Relaxed structures from a DFT study of a vacancy on an inner site of S in free-standing monolayer TiS3

They can include metastable forms and reference structures, such as a clean host or a free molecule. Learned potentials proposed many of the starting structures, and made any amorphous part.

A slab (S143Ti48, charge +2), relaxed in r2SCAN+rVV10:
191
Lattice="20.407 0 0 0 20.027 0 0 0 22" pbc="T T F"
S 3.456 1.472 8.123
S 16.951 1.473 8.124
S 3.455 3.515 8.124
S 16.952 3.516 8.123
S -0.001 1.472 8.245
S 6.82 1.475 8.177
S 10.203 1.476 8.182
S 13.587 1.476 8.178
S 0.001 3.515 8.246
S 6.819 3.511 8.177
S 10.203 3.511 8.181
S 13.588 3.512 8.176
S -0.002 6.499 8.192
S 3.384 6.482 8.195
S 6.795 6.486 8.171
S 10.203 6.485 8.171
S 13.609 6.487 8.171
S 17.019 6.483 8.193
S 0.001 8.532 8.167
S 3.402 8.514 8.166
S 6.803 8.519 8.174
S 10.203 8.518 8.173
S 13.604 8.519 8.173
S 17.006 8.515 8.164
S 0 11.491 8.169
S 3.404 11.491 8.169
S 6.804 11.491 8.171
S 10.203 11.491 8.171
S 13.603 11.492 8.171
S 17.003 11.492 8.169
S 0 13.522 8.167
S 3.404 13.523 8.169
S 6.804 13.523 8.171
S 10.203 13.523 8.171
S 13.603 13.524 8.17
S 17.003 13.524 8.169
S -0.001 16.483 8.168
S 3.4 16.5 8.165
S 6.803 16.495 8.173
S 10.204 16.497 8.173
S 13.604 16.496 8.173
S 17.006 16.5 8.166
S 0.002 18.516 8.191
S 3.388 18.532 8.194
S 6.798 18.527 8.171
S 10.204 18.529 8.171
S 13.611 18.528 8.17
S 17.022 18.532 8.194
Ti 1.834 2.494 9.572
Ti 18.572 2.495 9.572
Ti 5.154 2.493 9.672
Ti 8.518 2.494 9.679
Ti 11.888 2.494 9.679
Ti 15.253 2.494 9.671
Ti 1.702 7.53 9.671
Ti 5.109 7.506 9.672
Ti 8.506 7.503 9.67
Ti 11.9 7.503 9.67
Ti 15.296 7.507 9.671
Ti 18.703 7.53 9.67
Ti 1.705 12.507 9.664
Ti 5.108 12.507 9.668
Ti 8.505 12.507 9.669
Ti 11.902 12.508 9.669
Ti 15.299 12.508 9.668
Ti 18.702 12.508 9.663
Ti 1.703 17.485 9.67
Ti 5.11 17.508 9.672
Ti 8.507 17.511 9.67
Ti 11.901 17.512 9.67
Ti 15.297 17.509 9.671
Ti 18.705 17.486 9.671
S 5.099 0.004 10.563
S 15.308 0.005 10.563
S 1.661 0.09 10.586
S 18.746 0.092 10.586
S 1.66 4.895 10.586
S 18.745 4.899 10.585
S 5.098 4.983 10.563
S 8.502 4.991 10.57
S 11.904 4.991 10.57
S 15.308 4.984 10.562
S 1.702 10.009 10.566
S 5.101 10 10.566
S 8.503 10 10.567
S 11.903 10 10.566
S 15.305 10 10.566
S 18.704 10.01 10.566
S 1.703 15.005 10.566
S 5.102 15.015 10.566
S 8.503 15.015 10.567
S 11.904 15.015 10.567
S 15.306 15.016 10.566
S 18.705 15.006 10.566
S 8.503 20.023 10.57
S 11.904 20.024 10.57
S 3.349 2.493 11.437
S 17.058 2.495 11.436
S 3.391 7.485 11.435
S 6.8 7.493 11.442
S 10.203 7.496 11.443
S 13.606 7.494 11.442
S 17.014 7.486 11.435
S 0 12.508 11.438
S 3.402 12.507 11.438
S 6.803 12.507 11.44
S 10.203 12.508 11.441
S 13.604 12.508 11.44
S 17.005 12.508 11.438
S 3.393 17.529 11.436
S 6.801 17.521 11.442
S 10.204 17.52 11.443
S 13.607 17.522 11.442
S 17.016 17.53 11.435
S 6.788 2.494 11.459
S 10.203 2.494 11.46
S 13.619 2.495 11.459
S -0.001 7.549 11.451
S 0.001 17.467 11.451
Ti 3.421 5 12.336
Ti 6.813 4.994 12.343
Ti 10.203 4.997 12.346
Ti 13.593 4.996 12.343
Ti 16.984 5.003 12.336
Ti -0.001 5.213 12.331
Ti -0.001 10.031 12.345
Ti 3.406 10.011 12.337
Ti 6.806 10.005 12.338
Ti 10.203 10.005 12.339
Ti 13.6 10.006 12.338
Ti 17 10.012 12.336
Ti 0 14.985 12.345
Ti 3.407 15.004 12.337
Ti 6.807 15.01 12.338
Ti 10.204 15.01 12.339
Ti 13.601 15.01 12.338
Ti 17.001 15.005 12.337
Ti 0.001 19.803 12.331
Ti 3.423 20.012 12.337
Ti 6.814 20.02 12.344
Ti 10.204 20.018 12.346
Ti 13.595 20.021 12.343
Ti 16.986 20.015 12.336
S 1.639 0.998 13.759
S 5.078 1.003 13.844
S 8.499 1.005 13.848
S 11.911 1.005 13.849
S 15.333 1.004 13.844
S 18.78 0.995 13.763
S 1.627 3.994 13.765
S 5.074 3.984 13.844
S 8.496 3.983 13.848
S 11.909 3.983 13.848
S 15.329 3.985 13.842
S 18.77 3.99 13.756
S 5.122 6.018 13.827
S 8.506 6.016 13.837
S 11.901 6.016 13.837
S 15.286 6.018 13.829
S 1.695 8.998 13.83
S 5.097 8.99 13.835
S 8.501 8.989 13.838
S 11.905 8.99 13.837
S 15.309 8.991 13.835
S 18.708 8.995 13.825
S 1.707 11.029 13.842
S 5.104 11.022 13.835
S 8.503 11.021 13.835
S 11.904 11.022 13.836
S 15.303 11.022 13.834
S 18.7 11.026 13.846
S 1.707 13.991 13.847
S 5.104 13.993 13.834
S 8.503 13.994 13.836
S 11.904 13.994 13.835
S 15.303 13.994 13.834
S 18.699 13.988 13.842
S 1.698 16.021 13.826
S 5.098 16.025 13.836
S 8.502 16.026 13.838
S 11.906 16.026 13.838
S 15.31 16.026 13.836
S 18.711 16.018 13.83
S 5.12 18.996 13.828
S 8.505 18.999 13.837
S 11.9 18.999 13.837
S 15.285 18.998 13.826
S 1.751 6.025 13.867
S 18.661 6.02 13.876
S 1.745 18.995 13.877
S 18.655 18.992 13.868

A slab (S143Ti48, charge +2, net moment 2 μB), relaxed in r2SCAN+rVV10:
191
Lattice="20.407 0 0 0 20.027 0 0 0 22" pbc="T T F"
S 3.425 1.474 8.13
S 16.982 1.475 8.128
S 3.424 3.515 8.129
S 16.982 3.515 8.13
S 0 1.474 8.207
S 6.806 1.477 8.165
S 10.204 1.478 8.166
S 13.601 1.477 8.164
S 0 3.513 8.203
S 6.805 3.511 8.164
S 10.203 3.511 8.166
S 13.601 3.511 8.164
S 0 6.491 8.163
S 3.391 6.479 8.171
S 6.798 6.484 8.156
S 10.203 6.484 8.156
S 13.609 6.484 8.156
S 17.015 6.479 8.17
S 0 8.524 8.158
S 3.399 8.511 8.155
S 6.802 8.516 8.159
S 10.203 8.516 8.159
S 13.605 8.516 8.159
S 17.008 8.512 8.155
S 0 11.492 8.154
S 3.404 11.492 8.154
S 6.804 11.492 8.155
S 10.203 11.492 8.156
S 13.603 11.492 8.155
S 17.003 11.492 8.154
S 0 13.524 8.153
S 3.404 13.524 8.154
S 6.804 13.524 8.155
S 10.203 13.524 8.156
S 13.603 13.524 8.155
S 17.003 13.524 8.154
S 0 16.493 8.158
S 3.399 16.504 8.156
S 6.802 16.5 8.159
S 10.204 16.499 8.159
S 13.605 16.5 8.159
S 17.008 16.505 8.156
S 0 18.526 8.164
S 3.392 18.537 8.169
S 6.798 18.532 8.157
S 10.203 18.532 8.156
S 13.609 18.532 8.157
S 17.015 18.537 8.17
Ti 1.773 2.495 9.593
Ti 18.634 2.495 9.593
Ti 1.703 12.508 9.649
Ti 18.704 12.508 9.649
Ti 5.121 2.494 9.656
Ti 8.508 2.494 9.662
Ti 11.899 2.495 9.662
Ti 15.286 2.494 9.656
Ti 1.7 7.51 9.655
Ti 5.103 7.5 9.656
Ti 8.503 7.5 9.654
Ti 11.903 7.5 9.654
Ti 15.303 7.5 9.655
Ti 18.707 7.51 9.654
Ti 5.104 12.508 9.652
Ti 8.504 12.508 9.653
Ti 11.903 12.508 9.653
Ti 15.303 12.508 9.652
Ti 1.7 17.507 9.655
Ti 5.104 17.516 9.656
Ti 8.503 17.516 9.655
Ti 11.904 17.516 9.655
Ti 15.303 17.516 9.656
Ti 18.707 17.507 9.655
S 5.099 0.001 10.556
S 15.307 0.001 10.556
S 1.669 0.058 10.571
S 18.737 0.059 10.571
S 1.669 4.929 10.571
S 18.739 4.931 10.57
S 5.099 4.988 10.556
S 8.503 4.994 10.561
S 11.904 4.994 10.561
S 15.308 4.988 10.556
S 1.703 10.008 10.551
S 5.104 10.002 10.554
S 8.504 10.002 10.557
S 11.903 10.002 10.557
S 15.303 10.002 10.554
S 18.704 10.008 10.551
S 1.703 15.008 10.551
S 5.104 15.014 10.554
S 8.504 15.014 10.557
S 11.903 15.014 10.557
S 15.303 15.014 10.554
S 18.704 15.008 10.551
S 8.503 20.022 10.561
S 11.903 20.022 10.561
S 3.353 2.494 11.429
S 6.79 2.494 11.434
S 10.204 2.494 11.433
S 13.617 2.494 11.434
S 17.053 2.495 11.429
S 0 7.538 11.43
S 3.395 7.492 11.421
S 6.802 7.496 11.422
S 10.203 7.498 11.422
S 13.605 7.497 11.422
S 17.011 7.492 11.42
S 0 12.508 11.421
S 3.403 12.508 11.42
S 6.805 12.508 11.42
S 10.203 12.508 11.42
S 13.602 12.508 11.42
S 17.004 12.508 11.42
S 0 17.479 11.43
S 3.396 17.524 11.421
S 6.802 17.519 11.422
S 10.204 17.518 11.422
S 13.605 17.519 11.423
S 17.012 17.524 11.421
Ti 3.406 5.003 12.327
Ti 6.803 4.993 12.329
Ti 10.204 4.994 12.33
Ti 13.604 4.993 12.329
Ti 17.001 5.004 12.326
Ti 0 5.172 12.31
Ti 0 10.021 12.325
Ti 3.403 10.006 12.321
Ti 6.803 10.003 12.324
Ti 10.203 10.003 12.325
Ti 13.604 10.003 12.323
Ti 17.004 10.006 12.321
Ti 0 14.995 12.325
Ti 3.403 15.01 12.321
Ti 6.803 15.012 12.324
Ti 10.204 15.012 12.325
Ti 13.604 15.012 12.324
Ti 17.004 15.01 12.321
Ti 0 19.844 12.31
Ti 3.406 20.012 12.327
Ti 6.803 20.023 12.329
Ti 10.204 20.022 12.331
Ti 13.604 20.023 12.329
Ti 17.001 20.012 12.327
S 1.638 1.009 13.741
S 18.771 1.006 13.746
S 1.636 3.984 13.747
S 18.77 3.981 13.742
S 5.073 1.002 13.831
S 8.496 1.007 13.832
S 11.912 1.007 13.832
S 15.334 1.002 13.832
S 5.073 3.986 13.831
S 8.495 3.982 13.832
S 11.912 3.982 13.831
S 15.334 3.987 13.831
S 5.122 6.018 13.817
S 8.507 6.014 13.82
S 11.901 6.014 13.82
S 15.286 6.018 13.816
S 1.695 8.991 13.812
S 5.097 8.989 13.821
S 8.501 8.988 13.822
S 11.905 8.988 13.822
S 15.31 8.989 13.821
S 18.71 8.989 13.81
S 1.706 11.023 13.824
S 5.103 11.021 13.817
S 8.503 11.02 13.819
S 11.904 11.02 13.819
S 15.303 11.021 13.817
S 18.701 11.021 13.827
S 1.706 13.995 13.827
S 5.103 13.994 13.817
S 8.503 13.995 13.82
S 11.904 13.995 13.819
S 15.303 13.994 13.817
S 18.701 13.993 13.825
S 1.697 16.027 13.809
S 5.097 16.026 13.821
S 8.502 16.027 13.822
S 11.906 16.027 13.823
S 15.31 16.026 13.822
S 18.711 16.025 13.812
S 5.121 18.997 13.817
S 8.506 19.002 13.82
S 11.9 19.002 13.82
S 15.285 18.997 13.817
S 1.742 6.016 13.867
S 18.667 6.012 13.87
S 1.739 19.004 13.872
S 18.665 19.001 13.868

A slab (S143Ti48, net moment 2 μB), relaxed in r2SCAN+rVV10:
191
Lattice="20.407 0 0 0 20.027 0 0 0 22" pbc="T T F"
S 3.421 1.474 8.13
S 16.983 1.473 8.133
S 3.425 3.516 8.133
S 16.985 3.515 8.131
S 6.805 1.477 8.161
S 10.204 1.477 8.164
S 13.601 1.476 8.164
S 20.405 1.475 8.205
S 0.001 3.515 8.199
S 6.806 3.513 8.164
S 10.204 3.512 8.164
S 13.602 3.512 8.161
S 3.391 6.48 8.168
S 6.798 6.483 8.156
S 10.203 6.483 8.157
S 13.607 6.483 8.158
S 17.013 6.48 8.169
S 20.405 6.491 8.161
S 0.001 8.525 8.151
S 3.4 8.514 8.153
S 6.801 8.517 8.158
S 10.203 8.517 8.157
S 13.605 8.517 8.156
S 17.007 8.514 8.151
S 0 11.49 8.154
S 3.403 11.491 8.153
S 6.804 11.491 8.156
S 10.204 11.491 8.157
S 13.603 11.491 8.156
S 17.003 11.491 8.154
S 0 13.524 8.152
S 3.404 13.525 8.155
S 6.804 13.525 8.156
S 10.204 13.525 8.157
S 13.603 13.525 8.156
S 17.003 13.525 8.154
S -0.001 16.489 8.154
S 3.398 16.503 8.151
S 6.801 16.499 8.157
S 10.204 16.499 8.157
S 13.606 16.498 8.158
S 17.008 16.503 8.153
S 0.002 18.524 8.159
S 3.394 18.537 8.17
S 6.799 18.533 8.157
S 10.204 18.533 8.157
S 13.609 18.533 8.157
S 17.015 18.537 8.169
Ti 1.768 2.495 9.598
Ti 18.638 2.498 9.599
Ti 5.123 2.494 9.66
Ti 8.508 2.494 9.665
Ti 11.899 2.495 9.665
Ti 15.284 2.495 9.66
Ti 1.699 7.512 9.655
Ti 5.104 7.5 9.659
Ti 8.504 7.5 9.658
Ti 11.903 7.5 9.659
Ti 15.302 7.501 9.659
Ti 18.706 7.513 9.654
Ti 1.703 12.508 9.652
Ti 5.105 12.508 9.656
Ti 8.504 12.508 9.658
Ti 11.903 12.508 9.658
Ti 15.302 12.508 9.656
Ti 18.704 12.508 9.652
Ti 1.7 17.503 9.656
Ti 5.105 17.515 9.659
Ti 8.504 17.516 9.658
Ti 11.903 17.516 9.659
Ti 15.303 17.516 9.66
Ti 18.707 17.504 9.655
S 1.701 10.009 10.548
S 5.101 10.002 10.55
S 15.306 10.002 10.55
S 18.705 10.01 10.548
S 1.702 15.006 10.548
S 5.101 15.014 10.55
S 15.306 15.014 10.55
S 18.706 15.006 10.548
S 5.095 0.001 10.552
S 15.311 0.002 10.553
S 1.664 0.052 10.568
S 18.742 0.053 10.568
S 1.665 4.936 10.566
S 18.74 4.939 10.565
S 5.096 4.988 10.552
S 8.502 4.994 10.555
S 11.905 4.995 10.555
S 15.31 4.989 10.552
S 8.503 10.002 10.551
S 11.904 10.003 10.551
S 8.503 15.014 10.551
S 11.904 15.014 10.551
S 8.501 20.022 10.555
S 11.905 20.022 10.555
S 3.345 2.494 11.432
S 6.786 2.494 11.439
S 10.204 2.495 11.438
S 13.621 2.495 11.438
S 17.062 2.496 11.432
S -0.001 7.539 11.428
S 3.392 7.491 11.421
S 6.8 7.497 11.426
S 10.203 7.498 11.427
S 13.607 7.497 11.426
S 17.014 7.493 11.421
S 0 12.508 11.423
S 3.401 12.508 11.422
S 6.802 12.508 11.424
S 10.204 12.508 11.426
S 13.605 12.508 11.425
S 17.006 12.508 11.423
S 0.001 17.475 11.43
S 3.393 17.524 11.421
S 6.8 17.519 11.426
S 10.204 17.518 11.427
S 13.607 17.519 11.426
S 17.015 17.524 11.421
Ti 3.406 5.003 12.321
Ti 6.805 4.992 12.323
Ti 10.204 4.994 12.325
Ti 13.602 4.993 12.324
Ti 17 5.006 12.321
Ti -0.001 5.169 12.301
Ti 0 10.022 12.321
Ti 3.403 10.006 12.315
Ti 6.803 10.003 12.318
Ti 10.203 10.003 12.319
Ti 13.603 10.004 12.318
Ti 17.004 10.007 12.315
Ti 0 14.993 12.321
Ti 3.403 15.009 12.315
Ti 6.804 15.013 12.318
Ti 10.204 15.013 12.319
Ti 13.604 15.013 12.318
Ti 17.004 15.009 12.316
Ti 0.002 19.844 12.304
Ti 3.407 20.011 12.322
Ti 6.805 20.024 12.324
Ti 10.204 20.022 12.325
Ti 13.602 20.025 12.323
Ti 17.001 20.013 12.322
S 1.638 1.006 13.74
S 18.773 1.005 13.743
S 1.633 3.982 13.741
S 18.768 3.98 13.735
S 5.073 1.004 13.83
S 8.497 1.009 13.829
S 11.912 1.009 13.83
S 15.336 1.004 13.832
S 5.071 3.985 13.831
S 8.495 3.98 13.829
S 11.911 3.98 13.829
S 15.334 3.986 13.829
S 5.122 6.019 13.813
S 8.507 6.015 13.821
S 11.901 6.015 13.821
S 15.287 6.02 13.814
S 1.695 8.99 13.812
S 5.096 8.988 13.819
S 8.501 8.987 13.82
S 11.906 8.987 13.82
S 15.31 8.988 13.819
S 18.71 8.989 13.81
S 1.706 11.024 13.824
S 5.102 11.022 13.816
S 8.502 11.021 13.819
S 11.904 11.021 13.819
S 15.304 11.022 13.817
S 18.702 11.023 13.825
S 1.706 13.992 13.825
S 5.103 13.994 13.816
S 8.503 13.995 13.819
S 11.904 13.995 13.819
S 15.304 13.994 13.817
S 18.701 13.992 13.825
S 1.696 16.027 13.81
S 5.096 16.028 13.819
S 8.501 16.03 13.82
S 11.906 16.03 13.82
S 15.312 16.028 13.819
S 18.712 16.026 13.81
S 5.12 18.996 13.814
S 8.505 19.002 13.821
S 11.9 19.002 13.82
S 15.284 18.997 13.813
S 1.743 6.016 13.864
S 18.669 6.014 13.87
S 1.74 19 13.869
S 18.664 18.998 13.866

A slab (S143Ti48), relaxed in r2SCAN+rVV10:
191
Lattice="20.407 0 0 0 20.027 0 0 0 22" pbc="T T F"
S 3.429 1.472 8.12
S 16.978 1.473 8.12
S 3.429 3.516 8.119
S 16.978 3.516 8.12
S -0.001 1.475 8.214
S 6.806 1.476 8.165
S 10.203 1.476 8.169
S 13.601 1.476 8.166
S 0.001 3.515 8.214
S 6.805 3.512 8.166
S 10.203 3.512 8.169
S 13.601 3.512 8.166
S 0.001 6.486 8.181
S 3.387 6.478 8.175
S 6.796 6.482 8.161
S 10.204 6.481 8.16
S 13.612 6.482 8.16
S 17.022 6.477 8.176
S 0.001 8.521 8.151
S 3.401 8.511 8.158
S 6.804 8.516 8.164
S 10.204 8.516 8.163
S 13.605 8.516 8.164
S 17.007 8.511 8.157
S 0 11.49 8.157
S 3.403 11.491 8.157
S 6.802 11.49 8.16
S 10.203 11.49 8.161
S 13.604 11.49 8.16
S 17.004 11.491 8.157
S 0 13.524 8.154
S 3.403 13.525 8.157
S 6.803 13.525 8.16
S 10.204 13.525 8.161
S 13.604 13.525 8.16
S 17.004 13.525 8.157
S -0.001 16.494 8.153
S 3.399 16.505 8.157
S 6.801 16.499 8.164
S 10.203 16.499 8.163
S 13.604 16.499 8.164
S 17.007 16.505 8.158
S 0 18.528 8.179
S 3.385 18.538 8.177
S 6.795 18.533 8.161
S 10.203 18.534 8.161
S 13.61 18.533 8.16
S 17.02 18.538 8.176
Ti 1.797 2.494 9.59
Ti 18.61 2.496 9.59
Ti 5.128 2.494 9.664
Ti 8.509 2.494 9.67
Ti 11.897 2.494 9.67
Ti 15.279 2.494 9.664
Ti 1.7 7.515 9.665
Ti 5.105 7.499 9.664
Ti 8.505 7.498 9.663
Ti 11.904 7.497 9.663
Ti 15.303 7.499 9.664
Ti 18.708 7.515 9.665
Ti 1.703 12.508 9.656
Ti 5.104 12.508 9.661
Ti 8.504 12.507 9.662
Ti 11.903 12.507 9.662
Ti 15.303 12.508 9.661
Ti 18.705 12.508 9.656
Ti 1.699 17.501 9.664
Ti 5.103 17.517 9.664
Ti 8.503 17.517 9.663
Ti 11.902 17.517 9.663
Ti 15.302 17.517 9.664
Ti 18.707 17.502 9.664
S 5.098 0.001 10.556
S 15.306 0.001 10.556
S 1.672 0.077 10.575
S 18.731 0.08 10.575
S 1.676 4.91 10.575
S 18.734 4.911 10.575
S 5.099 4.987 10.556
S 8.503 4.993 10.56
S 11.905 4.993 10.56
S 15.309 4.987 10.556
S 1.701 10.009 10.552
S 5.101 10.002 10.554
S 8.503 10.001 10.555
S 11.905 10.001 10.555
S 15.307 10.002 10.554
S 18.707 10.009 10.552
S 1.7 15.006 10.552
S 5.1 15.013 10.554
S 8.502 15.014 10.555
S 11.904 15.014 10.555
S 15.306 15.013 10.554
S 18.706 15.006 10.552
S 8.501 20.022 10.56
S 11.903 20.022 10.56
S 3.353 2.494 11.433
S 6.786 2.494 11.443
S 10.203 2.494 11.444
S 13.621 2.494 11.443
S 17.053 2.494 11.432
S 0.001 7.543 11.437
S 3.392 7.492 11.427
S 6.799 7.497 11.431
S 10.204 7.498 11.431
S 13.61 7.497 11.43
S 17.016 7.492 11.426
S 0 12.508 11.427
S 3.399 12.508 11.426
S 6.802 12.508 11.428
S 10.204 12.507 11.429
S 13.605 12.507 11.428
S 17.008 12.508 11.426
S -0.001 17.473 11.437
S 3.391 17.524 11.426
S 6.797 17.518 11.431
S 10.203 17.517 11.431
S 13.608 17.518 11.431
S 17.015 17.524 11.427
Ti 3.407 5.006 12.328
Ti 6.803 4.991 12.329
Ti 10.204 4.991 12.331
Ti 13.606 4.992 12.329
Ti 17.001 5.005 12.327
Ti 0.001 5.188 12.306
Ti 0 10.025 12.327
Ti 3.404 10.007 12.32
Ti 6.804 10.002 12.322
Ti 10.204 10.002 12.323
Ti 13.604 10.002 12.322
Ti 17.004 10.007 12.32
Ti 0 14.992 12.326
Ti 3.403 15.009 12.32
Ti 6.803 15.013 12.322
Ti 10.203 15.013 12.324
Ti 13.603 15.013 12.322
Ti 17.004 15.009 12.32
Ti 20.404 19.826 12.306
Ti 3.405 20.009 12.327
Ti 6.801 20.023 12.329
Ti 10.202 20.024 12.331
Ti 13.603 20.024 12.329
Ti 16.998 20.01 12.328
S 1.631 1.007 13.74
S 18.773 1.004 13.747
S 18.778 3.985 13.746
S 5.065 1.003 13.836
S 8.491 1.008 13.838
S 11.912 1.008 13.838
S 15.338 1.002 13.837
S 1.633 3.988 13.751
S 5.069 3.987 13.838
S 8.494 3.98 13.837
S 11.915 3.98 13.837
S 15.341 3.987 13.838
S 5.125 6.02 13.824
S 8.509 6.013 13.824
S 11.9 6.013 13.824
S 15.284 6.02 13.823
S 1.695 8.991 13.815
S 5.096 8.988 13.823
S 8.501 8.986 13.825
S 11.907 8.986 13.825
S 15.312 8.988 13.823
S 18.712 8.989 13.813
S 1.707 11.025 13.83
S 5.104 11.022 13.821
S 8.504 11.021 13.822
S 11.905 11.02 13.822
S 15.305 11.022 13.821
S 18.701 11.023 13.832
S 1.706 13.996 13.835
S 5.103 13.994 13.821
S 8.502 13.994 13.822
S 11.904 13.994 13.822
S 15.303 13.993 13.821
S 18.7 13.993 13.832
S 1.696 16.03 13.809
S 5.095 16.028 13.823
S 8.5 16.029 13.825
S 11.906 16.029 13.825
S 15.312 16.028 13.823
S 18.711 16.027 13.812
S 5.123 18.996 13.825
S 8.506 19.001 13.824
S 11.897 19.001 13.823
S 15.28 18.996 13.824
S 1.742 6.021 13.875
S 18.667 6.017 13.876
S 1.738 19.001 13.881
S 18.663 18.998 13.878

A slab (S143Ti48, charge +1, net moment 1 μB), relaxed in r2SCAN+rVV10:
191
Lattice="20.407 0 0 0 20.027 0 0 0 22" pbc="T T F"
S 3.423 1.474 8.129
S 16.984 1.474 8.13
S 3.422 3.515 8.131
S 16.985 3.516 8.129
S 0 1.475 8.198
S 6.805 1.477 8.164
S 10.204 1.477 8.166
S 13.602 1.477 8.165
S 0 3.514 8.197
S 6.804 3.512 8.165
S 10.203 3.512 8.165
S 13.603 3.512 8.164
S -0.001 6.492 8.17
S 3.388 6.48 8.172
S 6.796 6.484 8.157
S 10.203 6.484 8.157
S 13.61 6.484 8.158
S 17.017 6.48 8.173
S 0.001 8.526 8.153
S 3.4 8.513 8.155
S 6.802 8.518 8.16
S 10.203 8.517 8.159
S 13.605 8.517 8.159
S 17.008 8.514 8.154
S 0 11.492 8.154
S 3.403 11.492 8.154
S 6.803 11.491 8.156
S 10.203 11.491 8.156
S 13.604 11.491 8.157
S 17.004 11.492 8.155
S 0 13.524 8.153
S 3.403 13.525 8.155
S 6.803 13.525 8.157
S 10.203 13.525 8.157
S 13.604 13.525 8.156
S 17.004 13.525 8.154
S -0.001 16.49 8.153
S 3.399 16.503 8.154
S 6.801 16.499 8.159
S 10.203 16.499 8.159
S 13.605 16.499 8.16
S 17.007 16.503 8.155
S 0.001 18.524 8.17
S 3.39 18.536 8.173
S 6.797 18.532 8.157
S 10.204 18.532 8.156
S 13.611 18.532 8.157
S 17.018 18.536 8.172
Ti 1.768 2.494 9.595
Ti 18.639 2.495 9.594
Ti 5.12 2.494 9.659
Ti 8.508 2.495 9.663
Ti 11.898 2.495 9.663
Ti 15.286 2.495 9.658
Ti 1.7 7.516 9.658
Ti 5.104 7.501 9.658
Ti 8.504 7.5 9.657
Ti 11.903 7.501 9.657
Ti 15.302 7.502 9.658
Ti 18.707 7.517 9.657
Ti 1.703 12.508 9.651
Ti 5.105 12.508 9.655
Ti 8.504 12.508 9.655
Ti 11.903 12.508 9.655
Ti 15.302 12.508 9.655
Ti 18.704 12.508 9.651
Ti 1.7 17.5 9.657
Ti 5.105 17.514 9.658
Ti 8.504 17.516 9.657
Ti 11.903 17.516 9.657
Ti 15.303 17.515 9.658
Ti 18.707 17.501 9.658
S 1.701 10.009 10.55
S 18.705 10.01 10.55
S 1.702 15.006 10.55
S 18.706 15.007 10.55
S 5.095 0.002 10.552
S 15.311 0.002 10.552
S 1.665 0.06 10.57
S 18.741 0.062 10.57
S 1.666 4.927 10.57
S 18.741 4.929 10.569
S 5.096 4.987 10.552
S 8.501 4.993 10.555
S 11.905 4.993 10.555
S 15.311 4.988 10.551
S 5.101 10.001 10.55
S 8.502 10.002 10.551
S 11.904 10.002 10.551
S 15.306 10.002 10.55
S 5.101 15.014 10.55
S 8.503 15.014 10.551
S 11.904 15.015 10.551
S 15.306 15.015 10.55
S 8.501 20.023 10.555
S 11.905 20.023 10.555
S 3.348 2.494 11.43
S 6.786 2.494 11.437
S 10.203 2.495 11.437
S 13.621 2.495 11.437
S 17.058 2.495 11.43
S -0.001 7.542 11.432
S 3.392 7.492 11.422
S 6.799 7.496 11.426
S 10.203 7.497 11.426
S 13.608 7.497 11.426
S 17.015 7.492 11.422
S 0 12.508 11.423
S 3.401 12.508 11.423
S 6.802 12.508 11.424
S 10.203 12.508 11.425
S 13.604 12.508 11.424
S 17.006 12.508 11.423
S 0.001 17.474 11.432
S 3.392 17.524 11.422
S 6.8 17.52 11.426
S 10.204 17.519 11.426
S 13.608 17.52 11.426
S 17.016 17.524 11.423
Ti 3.406 5.004 12.323
Ti 6.804 4.993 12.325
Ti 10.203 4.994 12.326
Ti 13.603 4.993 12.325
Ti 17 5.005 12.323
Ti 0 5.177 12.304
Ti 0 10.024 12.325
Ti 3.403 10.008 12.319
Ti 6.804 10.004 12.32
Ti 10.203 10.004 12.321
Ti 13.603 10.004 12.32
Ti 17.003 10.008 12.318
Ti 0 14.992 12.325
Ti 3.404 15.008 12.318
Ti 6.804 15.012 12.32
Ti 10.204 15.012 12.321
Ti 13.603 15.012 12.32
Ti 17.004 15.008 12.318
Ti 0 19.839 12.305
Ti 3.407 20.011 12.324
Ti 6.804 20.023 12.325
Ti 10.204 20.023 12.326
Ti 13.603 20.024 12.325
Ti 17 20.012 12.323
S 1.637 1.007 13.739
S 18.774 1.005 13.742
S 1.633 3.985 13.743
S 18.771 3.982 13.738
S 5.072 1.002 13.829
S 8.496 1.008 13.829
S 11.912 1.008 13.829
S 15.336 1.003 13.83
S 5.071 3.986 13.83
S 8.494 3.981 13.829
S 11.912 3.981 13.829
S 15.335 3.987 13.828
S 5.122 6.019 13.814
S 8.507 6.014 13.817
S 11.901 6.014 13.818
S 15.286 6.02 13.814
S 1.695 8.992 13.811
S 5.096 8.989 13.82
S 8.501 8.988 13.821
S 11.905 8.988 13.82
S 15.31 8.989 13.819
S 18.71 8.99 13.809
S 1.706 11.024 13.826
S 5.103 11.022 13.817
S 8.503 11.021 13.818
S 11.904 11.021 13.818
S 15.303 11.022 13.817
S 18.701 11.023 13.828
S 1.706 13.994 13.829
S 5.104 13.993 13.816
S 8.503 13.995 13.818
S 11.904 13.995 13.818
S 15.303 13.994 13.816
S 18.701 13.992 13.826
S 1.696 16.026 13.808
S 5.096 16.026 13.82
S 8.501 16.028 13.82
S 11.906 16.028 13.821
S 15.311 16.027 13.82
S 18.712 16.024 13.811
S 5.121 18.996 13.814
S 8.506 19.002 13.818
S 11.9 19.002 13.817
S 15.284 18.997 13.814
S 1.741 6.017 13.866
S 18.668 6.014 13.87
S 1.739 19.001 13.871
S 18.664 18.999 13.867
